Relaxed crystal structures

Hf2TaB6 (P6/mmm), relaxed in r2SCAN:
{"group": "P6/mmm", "cell": {"a": 5.401, "c": 3.416}, "sites": [["Hf", "2c", "1/3", "2/3", 0], ["Ta", "1a", 0, 0, 0], ["B", "6k", 0.3315, 0, 0.5]]}

Hf2TaB6 (P6/mmm), relaxed in r2SCAN:
{"group": "P6/mmm", "cell": {"a": 3.12, "c": 10.248}, "sites": [["Ta", "1a", 0, 0, 0], ["Hf", "2e", 0, 0, 0.3291], ["B", "4h", "1/3", "2/3", 0.161], ["B", "2d", "1/3", "2/3", 0.5]]}

TaVB4 (P6/mmm), relaxed in r2SCAN:
{"group": "P6/mmm", "cell": {"a": 3.044, "c": 6.346}, "sites": [["Ta", "1a", 0, 0, 0], ["V", "1b", 0, 0, 0.5], ["B", "4h", "1/3", "2/3", 0.2622]]}
